Relaxed structures from a DFT study of interstitial H near the interface of Si3N4 on the polar faces of GaN

They can include metastable forms and reference structures, such as a clean host or a free molecule. Learned potentials proposed many of the starting structures, and made any amorphous part.

A periodic cell (Ga150H43N292Si100, charge -1), relaxed in HSE06:
585
Lattice="11.0371 11.4701 0 -11.9201 11.4701 0 -0.2932 -0.2245 23.9293" pbc="T T T"
H -4.231 10.301 0.021
H 7.214 10.329 0.033
N -1.758 12.713 0.445
N 9.719 12.708 0.448
N 0.023 6.632 0.548
N -0.418 18.115 0.548
N -2.298 4.41 0.69
N -2.74 15.886 0.686
N 0.759 3.569 0.834
N 2.167 8.867 0.838
N -0.941 9.644 0.788
N -7.177 11.099 0.768
N 4.313 11.11 0.808
N -4.925 13.443 0.815
N 6.553 13.446 0.828
N -8.082 14.191 0.829
N -5.791 16.459 0.755
N 5.685 16.462 0.765
N 1.722 20.336 0.838
N -1.384 21.114 0.793
N 3.053 5.784 0.884
N -3.177 7.365 0.93
N -6.216 8.088 0.9
N 5.263 8.089 0.899
N -10.236 11.908 0.861
N 1.246 11.915 0.867
N 3.397 14.204 0.858
N 0.313 15.054 0.852
N 2.61 17.258 0.892
N -3.618 18.837 0.93
N -4.062 10.409 1.008
N 7.415 10.414 1.018
Ga -2.248 10.981 1.315
Ga 9.229 10.98 1.319
Ga -3.181 13.979 1.252
Ga 8.3 13.976 1.255
Ga 0.401 1.686 1.361
Ga -0.529 4.879 1.415
Ga 4.752 6.269 1.41
Ga 1.777 7.038 1.362
Ga -1.346 7.846 1.35
Ga 0.84 10.192 1.392
Ga -5.392 11.747 1.444
Ga -8.545 12.38 1.448
Ga -0.04 13.163 1.363
Ga -6.231 14.652 1.401
Ga 5.251 14.656 1.418
Ga -0.978 16.36 1.424
Ga 4.308 17.741 1.421
Ga 1.334 18.511 1.373
Ga -1.791 19.321 1.357
Ga 0.396 21.66 1.396
Ga 2.58 4.088 1.459
Ga -3.636 5.569 1.457
Ga -7.564 9.35 1.49
Ga 3.916 9.35 1.496
Ga 6.093 11.755 1.472
Ga 2.935 12.387 1.465
Ga 2.135 15.567 1.48
Ga -4.08 17.041 1.454
Ga -4.481 8.622 1.562
Ga 6.997 8.625 1.561
N 0.353 1.744 3.338
N -2.681 2.508 3.274
N -0.514 4.835 3.336
N 1.688 7.094 3.349
N -1.376 7.851 3.312
N -2.261 10.944 3.296
N 9.219 10.942 3.301
N -0.09 13.219 3.341
N -3.123 13.981 3.271
N -0.957 16.31 3.344
N -1.816 19.321 3.318
N 2.568 4.002 3.402
N -3.606 5.554 3.378
N 4.816 6.321 3.381
N -7.571 9.37 3.411
N 3.909 9.369 3.414
N 0.812 10.128 3.364
N -5.389 11.669 3.399
N 6.093 11.672 3.418
N -8.445 12.421 3.401
N 3.032 12.426 3.413
N -6.268 14.735 3.364
N 5.211 14.738 3.378
N 2.124 15.478 3.42
N -4.046 17.024 3.376
N 4.372 17.793 3.391
N 1.246 18.566 3.359
N 0.37 21.596 3.368
N -4.479 8.618 3.465
N 7.003 8.617 3.465
Ga 0.801 3.512 3.993
Ga -2.269 4.271 3.98
Ga 3.022 5.808 3.97
Ga -0.055 6.604 4.011
Ga -3.13 7.338 4.016
Ga 2.12 8.865 4.018
Ga -0.951 9.652 3.974
Ga -4.024 10.433 4.007
Ga 7.457 10.43 4.012
Ga -10.238 11.925 3.984
Ga 1.238 11.927 3.986
Ga -1.831 12.712 3.994
Ga 9.649 12.71 3.995
Ga -4.909 13.47 3.953
Ga 6.571 13.474 3.964
Ga -8.019 14.207 4.023
Ga 3.458 14.211 4.035
Ga 0.356 14.986 4.004
Ga -2.712 15.742 3.985
Ga -5.818 16.502 4.016
Ga 5.659 16.506 4.025
Ga 2.58 17.283 3.987
Ga -0.497 18.077 4.024
Ga -3.571 18.807 4.018
Ga 1.679 20.337 4.025
Ga -1.392 21.121 3.982
Ga -6.252 8.09 4.059
Ga 5.229 8.086 4.055
Ga -7.135 11.162 4.056
Ga 4.342 11.162 4.06
N 0.808 3.508 5.947
N -2.268 4.273 5.93
N 3.022 5.801 5.935
N -0.954 9.648 5.93
N -4.912 13.456 5.927
N 6.565 13.458 5.934
N -2.705 15.743 5.935
N -1.394 21.115 5.94
N -1.387 1.221 5.957
N -0.07 6.58 5.956
N -3.14 7.343 5.955
N -6.254 8.097 5.993
N 5.229 8.093 5.986
N -9.349 8.875 5.973
N 2.129 8.873 5.963
N -4.025 10.414 5.958
N 7.456 10.413 5.96
N -7.135 11.159 5.998
N 4.343 11.16 5.999
N -10.232 11.926 5.959
N 1.245 11.928 5.958
N -1.828 12.693 5.957
N -8.017 14.21 5.973
N 3.459 14.214 5.983
N 0.365 14.981 5.959
N -5.802 16.499 5.955
N 5.671 16.504 5.965
N 2.578 17.276 5.952
N -0.509 18.052 5.969
N -3.575 18.811 5.958
Ga 0.379 1.73 6.621
Ga -2.717 2.491 6.586
Ga 2.576 4.02 6.591
Ga -0.502 4.784 6.582
Ga -3.596 5.552 6.564
Ga 4.784 6.294 6.588
Ga 1.711 7.081 6.581
Ga -1.379 7.878 6.593
Ga -4.477 8.625 6.577
Ga 7.007 8.622 6.575
Ga -7.585 9.372 6.615
Ga 3.895 9.369 6.604
Ga -10.672 10.15 6.622
Ga 0.806 10.15 6.612
Ga -2.264 10.91 6.612
Ga 9.215 10.909 6.616
Ga -5.36 11.679 6.6
Ga 6.119 11.677 6.599
Ga -8.474 12.435 6.621
Ga 3.003 12.434 6.622
Ga -0.062 13.2 6.626
Ga -3.158 13.961 6.588
Ga -6.246 14.711 6.59
Ga 5.231 14.713 6.595
Ga 2.134 15.494 6.604
Ga -0.943 16.257 6.598
Ga -4.036 17.02 6.567
Ga 4.34 17.77 6.602
Ga 1.269 18.555 6.599
Ga -1.819 19.346 6.608
N -2.722 2.491 8.536
N 2.576 4.008 8.546
N -0.493 4.778 8.528
N -3.602 5.561 8.499
N -6.692 6.286 8.548
N 4.792 6.276 8.528
N 1.714 7.076 8.518
N -1.377 7.902 8.537
N -4.485 8.625 8.52
N 7.006 8.621 8.514
N 3.897 9.35 8.537
N -3.159 13.962 8.541
N -6.252 14.7 8.54
N 5.224 14.703 8.544
N -0.928 16.255 8.549
N -4.037 17.028 8.502
N 1.274 18.554 8.54
N 0.386 1.722 8.591
N -7.588 9.354 8.553
N -10.666 10.142 8.591
N 0.814 10.142 8.575
N -2.264 10.903 8.571
N 9.213 10.902 8.575
N -5.371 11.662 8.561
N 6.11 11.659 8.557
N -8.474 12.431 8.574
N 3.004 12.431 8.573
N -0.051 13.192 8.596
N 2.135 15.485 8.561
N -1.811 19.368 8.557
Ga -2.277 4.294 9.126
Ga -0.064 6.59 9.111
Ga -3.147 7.35 9.118
Ga -6.246 8.079 9.143
Ga 5.241 8.07 9.119
Ga -2.714 15.764 9.138
Ga -0.496 18.064 9.148
Ga -3.586 18.815 9.13
Ga -1.394 1.222 9.194
Ga 0.832 3.51 9.235
Ga -5.353 5.012 9.159
Ga 3.017 5.791 9.181
Ga -9.347 8.856 9.224
Ga 2.134 8.851 9.198
Ga -4.035 10.394 9.192
Ga 7.441 10.389 9.196
Ga -7.158 11.138 9.18
Ga 4.322 11.135 9.17
Ga -1.831 12.69 9.197
Ga -4.926 13.446 9.193
Ga 6.549 13.442 9.189
Ga -8.022 14.216 9.215
Ga 3.455 14.213 9.218
Ga 0.393 14.977 9.246
Ga -5.79 16.48 9.158
Ga 2.571 17.266 9.204
Ga -0.929 9.671 9.283
Ga -10.215 11.907 9.277
Ga 1.267 11.899 9.281
Ga -1.376 21.143 9.291
N -2.289 4.328 11.047
N -0.087 6.613 11.019
N -3.143 7.368 11.031
N 5.265 8.023 11.037
N -3.571 18.827 11.043
N -1.419 1.233 11.132
N -5.342 4.976 11.108
N 3.012 5.788 11.118
N -6.235 8.041 11.078
N 2.151 8.815 11.136
N -7.194 11.086 11.115
N 4.286 11.083 11.1
N -1.848 12.696 11.136
N -2.715 15.795 11.062
N -5.77 16.439 11.105
N 2.564 17.267 11.148
N -0.5 18.092 11.068
N 0.826 3.521 11.228
N -9.335 8.827 11.181
N -4.047 10.388 11.162
N 7.426 10.381 11.166
N -10.206 11.887 11.249
N -4.921 13.426 11.159
N 6.549 13.422 11.153
N -8.022 14.219 11.168
N 3.455 14.216 11.17
N 0.393 14.984 11.241
N -0.916 9.724 11.31
N 1.279 11.873 11.252
N -1.37 21.201 11.324
Ga -0.526 4.856 11.647
Ga -2.709 2.553 11.697
Ga -3.611 5.614 11.714
Ga -6.681 6.245 11.709
Ga 4.803 6.245 11.697
Ga 1.653 7.031 11.746
Ga -1.391 7.882 11.725
Ga -4.482 8.579 11.705
Ga 6.997 8.564 11.714
Ga -7.549 9.277 11.749
Ga 3.946 9.259 11.706
Ga -5.44 11.625 11.723
Ga 6.031 11.618 11.724
Ga -3.136 14.017 11.706
Ga -0.953 16.322 11.664
Ga -4.045 17.075 11.736
Ga -1.832 19.353 11.745
Ga 0.353 1.704 11.838
Ga -0.076 13.159 11.848
Ga -6.254 14.679 11.78
Ga 5.223 14.677 11.775
Ga 1.233 18.515 11.823
Ga 2.604 4.051 11.919
Ga -2.338 10.98 11.862
Ga 9.122 10.993 11.87
Ga -8.436 12.426 11.862
Ga 3.048 12.412 11.859
Ga 2.169 15.513 11.924
Ga -10.553 10.1 12.008
Ga 0.953 10.072 12.023
H 0.214 1.495 13.379
H -8.225 12.557 13.438
H 3.275 12.57 13.438
H -0.196 12.958 13.393
N -2.543 2.938 13.547
N -0.709 5.178 13.575
N -3.413 5.76 13.631
N -6.464 6.097 13.604
N 5.034 6.081 13.581
N 1.344 7.081 13.627
N -1.506 7.797 13.617
N 6.989 8.241 13.595
N -4.503 8.273 13.594
N 4.097 8.67 13.616
N -5.797 11.497 13.56
N 5.671 11.506 13.562
N -2.922 14.382 13.555
N -1.098 16.643 13.603
N -1.928 19.257 13.638
N -7.425 8.677 13.743
N -3.812 17.202 13.653
N 0.958 18.597 13.745
N 2.939 4.268 13.793
N 2.519 15.749 13.799
N 1.615 9.733 13.921
N -2.869 11.433 13.948
N 8.583 11.467 13.941
N -6.339 14.593 13.88
N 5.146 14.603 13.873
H -0.038 4.519 13.998
N -9.918 9.812 13.961
H -0.427 15.981 14.018
Si -2.338 4.56 14.075
H -7.219 9.61 14.127
H 4.232 9.591 14.05
H -5.375 14.87 14.096
H 6.118 14.858 14.079
Si -2.734 16.003 14.095
Si -0.233 6.818 14.241
Si -3.091 7.401 14.15
Si -5.989 7.606 14.195
Si 5.477 7.598 14.208
Si -3.525 18.856 14.166
Si -0.659 18.289 14.273
H 0.42 2.633 14.449
Si 2.437 8.197 14.371
Si -7.383 16.125 14.355
Si 4.122 16.113 14.362
H -2.138 10.916 14.483
H 9.32 10.974 14.493
H 0.066 14.075 14.475
Si 1.937 19.808 14.483
Si -4.502 11.173 14.625
Si 6.962 11.183 14.632
Si -6.27 12.823 14.607
Si 5.183 12.822 14.609
Si -3.026 13.153 14.727
Si 8.401 13.184 14.72
N 0.534 3.377 15.138
N 0.158 14.82 15.167
Si 2.155 3.893 15.263
Si 1.003 10.447 15.285
Si -10.578 10.599 15.257
N -4.615 12.837 15.295
N 6.829 12.848 15.309
Si 1.76 15.378 15.274
N 1.156 12.145 15.54
N -10.386 12.272 15.516
N -2.287 4.31 15.74
N -0.722 10.538 15.68
N -1.242 22.122 15.677
N 2.942 7.66 15.848
N -8.552 14.223 15.845
N 2.966 14.22 15.834
N -2.67 15.72 15.757
N -1.377 1.829 15.916
N -5.79 7.653 15.906
N 5.677 7.671 15.916
N -3.021 7.845 15.858
N -4.886 10.174 15.93
N 6.606 10.179 15.937
N -7.241 11.953 15.907
N 4.236 11.958 15.933
N -1.744 13.23 15.914
N -3.46 19.315 15.868
N -0.41 6.772 16.001
N -0.834 18.243 16.02
N -7.23 16.322 16.075
N 4.271 16.313 16.094
Si -0.87 3.457 16.172
N -8.673 8.045 16.172
Si -1.25 14.864 16.188
Si -0.089 0.807 16.285
Si -0.477 12.16 16.272
Si -8.886 12.665 16.282
Si 2.596 12.669 16.297
H -2.45 5.094 16.354
N 1.889 5.185 16.408
Si -4.442 8.587 16.44
Si 7.015 8.573 16.449
H -2.838 16.496 16.382
N 1.515 16.723 16.401
Si 4.239 7.937 16.816
Si -1.681 7.567 16.898
Si -7.102 7.943 16.902
N 1.355 9.731 16.87
N -10.195 10.023 16.895
Si -6.2 10.876 16.918
Si 5.284 10.86 16.912
Si -2.121 19.043 16.899
Si 4.103 14.826 16.998
Si -7.409 14.856 16.991
Si 3.405 5.475 17.131
H 5.96 13.51 17.091
H -5.522 13.557 17.068
Si 0.478 5.754 17.154
Si 3.011 16.883 17.2
Si 0.055 17.212 17.156
Si -0.269 10.072 17.292
Si -0.809 21.666 17.296
N -7.235 9.591 17.519
N 4.23 9.558 17.456
N -0.436 4.211 17.616
Si -8.968 9.17 17.599
N -0.825 15.67 17.617
N 5.242 13.828 17.745
N -6.252 13.851 17.719
H -5.106 17.513 17.846
H -4.679 6.053 17.855
N -9.333 12.852 17.922
N 2.017 12.976 17.888
N -1.619 20.379 17.935
N -0.145 0.311 18.006
N -1.192 8.883 17.961
N -0.503 11.686 18.008
N -2.088 6.419 18.093
N 4.013 6.731 18.099
Si 2.595 9.71 18.056
N -2.514 17.888 18.093
N 3.621 18.187 18.105
N 3.478 4.06 18.19
N -4.399 8.778 18.153
N 7.085 8.77 18.166
N -5.074 11.605 18.172
N 6.382 11.581 18.195
H 1.362 12.292 18.244
N 3.081 15.511 18.219
H -9.874 12.114 18.344
N 0.6 6.746 18.602
H 2.613 11.031 18.622
H -3.11 13.579 18.598
N 0.165 18.214 18.589
H 8.301 13.606 18.658
Si -3.556 5.989 18.805
Si -3.988 17.454 18.802
Si -4.107 10.374 18.874
Si 7.359 10.355 18.891
Si -9.247 14.242 18.92
Si 2.231 14.258 18.959
Si -1.84 15.354 19.047
N -1.838 2.205 19.126
Si -1.426 3.889 19.053
Si -6.023 12.766 19.143
N -2.213 13.657 19.068
Si 5.45 12.746 19.181
N -3.134 4.425 19.35
N -9.369 8.853 19.332
N -3.552 15.884 19.342
Si -1.117 0.685 19.419
Si -0.916 6.511 19.376
Si -1.508 12.129 19.398
Si -1.35 17.982 19.376
N 2.111 8.854 19.525
N -2.495 10.679 19.495
N 8.975 10.673 19.5
Si -1.814 20.769 19.633
Si -4.974 8.135 19.717
Si 6.491 8.122 19.718
Si -1.37 9.296 19.655
Si 4.25 6.283 19.787
Si 3.836 17.757 19.826
N -6.944 11.413 19.945
Si 1.161 18.746 19.936
N 1.301 3.039 19.965
Si 1.594 7.258 19.965
N 4.557 11.402 20.02
N 0.884 14.53 20.015
N -0.561 4.975 20.084
N -8.105 13.781 20.102
N 3.397 13.751 20.098
N -0.985 16.449 20.082
N -6.491 16.382 20.17
N 4.984 16.38 20.191
N -4.422 18.328 20.25
N 2.552 5.854 20.296
N -3.985 6.866 20.252
N -1.585 7.769 20.328
N -6.581 7.937 20.269
N 4.888 7.931 20.286
N 6.642 9.746 20.338
N -4.836 9.766 20.312
N 2.125 17.349 20.284
N -2.023 19.245 20.315
Si -4.372 4.048 20.449
N -5.525 13.955 20.365
N 5.957 13.953 20.388
Si -4.811 15.519 20.433
N -9.78 11.798 20.497
Si 1.12 4.664 20.613
Si -9.759 10.073 20.571
N 1.695 11.805 20.609
Si 0.686 16.153 20.636
N -0.468 21.365 20.582
N -0.06 9.902 20.665
Si 1.695 10.077 20.716
Si -7.027 14.849 20.747
Si -6.696 9.753 20.794
Si -8.148 12.221 20.783
Si 3.337 12.211 20.839
Si 4.454 14.837 20.765
Si 4.79 9.732 20.854
Si 1.133 1.612 21.041
N -0.485 0.942 21.136
H -0.435 10.724 21.149
N -0.929 12.432 21.138
Si 0.693 13.096 21.092
H -0.826 22.177 21.096
Si -2.792 7.374 21.473
H 0.133 8.214 21.524
Si -3.229 18.845 21.465
H -0.298 19.702 21.494
N 0.678 7.354 21.578
N 0.249 18.844 21.552
N -8.338 9.892 21.664
N 3.153 9.91 21.766
Si -4.216 10.101 21.911
Si 7.277 10.09 21.926
N -4.123 4.308 22.186
N 7.939 11.748 22.155
N -3.547 11.756 22.155
N -4.555 15.775 22.173
N 0.761 4.827 22.326
N -3.287 8.746 22.323
N 8.214 8.74 22.332
N 0.328 16.321 22.341
N -1.947 6.026 22.374
N -5.948 10.161 22.394
N 5.555 10.156 22.44
N -7.405 15.11 22.409
N 4.06 15.124 22.418
N -2.377 17.503 22.365
Si -1.667 1.26 22.503
N 1.673 2.305 22.534
N -1.365 3.032 22.53
H -4.35 12.298 22.488
H 7.132 12.292 22.476
N -7.848 12.418 22.462
N 3.662 12.442 22.507
Si -2.111 12.739 22.499
N -1.796 14.515 22.534
H -5.989 6.133 22.572
H 5.491 6.125 22.559
N 1.234 13.798 22.574
Si -0.181 6.23 22.65
Si -0.617 17.721 22.651
Si -2.516 4.397 22.844
Si -2.952 15.874 22.839
Si -7.428 10.838 22.944
Si -6.135 16.197 22.93
Si 5.338 16.203 22.941
Si 0.374 3.351 23.04
Si 4.079 10.857 22.992
Si -8.495 13.883 23.036
Si 2.986 13.896 23.069
Si -0.065 14.844 23.061
H 1.936 8.647 23.748
H -1.302 9.402 23.699
H 1.483 20.111 23.748
H -1.751 20.869 23.704
H -6.469 7.914 23.812
H 5.009 7.922 23.811
H -3.955 18.776 23.85
H -3.52 7.297 23.85
